Relaxed structures: Pnma Cr3C2(001) on P-6m2 WC(10-10)

1 cell of Cr3C2(001) on 2 of WC(10-10), with [010] along [1-210]; the film is strained by +4.3% and +4.1% in the plane and −3.2% along its normal. The learned potential PET-MAD placed the film on the substrate, for up to three pairs of terminations. DFT then relaxed up to 6 Å on each side of the interface, with the rest of the substrate held and the rest of the film rigid, and the same atoms of each slab alone.

The interface (18 C, 12 Cr and 10 W atoms), relaxed in r2SCAN+rVV10:
40
Lattice="0 2.9049 0 -5.6658 0 0 0 0 35.84" pbc="T T F"
W -2.835 2.905 6.995
W -0.002 2.905 6.995
C -4.253 1.452 7.721
C -1.42 1.452 7.721
W -2.834 1.453 9.426
W -0.001 1.453 9.426
C -4.254 0 10.282
C -1.421 0 10.282
W -2.833 0 11.956
W 0 0 11.956
C -4.249 1.453 12.794
C -1.416 1.453 12.794
W -2.839 1.452 14.475
W -0.011 1.452 14.463
C -4.262 0 15.268
C -1.436 0 15.334
W -2.848 0 17.004
W -0.005 0 16.969
C -4.255 1.452 17.563
C -1.416 1.452 17.885
Cr -1.312 0 19.425
Cr -4.753 1.453 19.364
C -3.432 0 19.88
C -0.702 1.453 20.803
Cr -2.734 1.453 21.006
Cr -5.019 0 21.37
C -2.583 0 22.586
Cr -1.007 1.453 22.81
Cr -3.803 1.453 23.29
C -5.415 0 23.499
Cr -2.165 0.001 24.707
Cr -5.623 1.452 25.033
C -3.537 1.454 25.304
C -0.529 2.904 26.342
Cr -4.122 2.904 26.635
Cr -1.952 1.452 26.746
C -4.485 1.452 28.192
Cr -0.394 2.902 28.319
Cr -3.049 2.902 28.632
C -1.663 1.449 28.803

The strained slab of Pnma Cr3C2(001) alone (8 C and 12 Cr atoms), relaxed in r2SCAN+rVV10:
20
Lattice="0 2.9049 0 -5.6658 0 0 0 0 22.4" pbc="T T F"
Cr -5.15 1.445 6.512
Cr -1.637 2.898 6.689
C -3.835 2.898 6.911
C -1.035 1.446 7.859
Cr -3.079 1.446 8.062
Cr -5.331 2.898 8.457
C -2.929 2.898 9.655
Cr -1.36 1.446 9.893
Cr -4.155 1.446 10.356
C -0.079 2.898 10.568
Cr -2.51 2.899 11.774
Cr -0.302 1.445 12.1
C -3.881 1.447 12.37
C -0.873 2.897 13.409
Cr -4.466 2.897 13.702
Cr -2.296 1.445 13.812
C -4.83 1.445 15.259
Cr -0.738 2.895 15.386
Cr -3.393 2.895 15.699
C -2.007 1.442 15.87
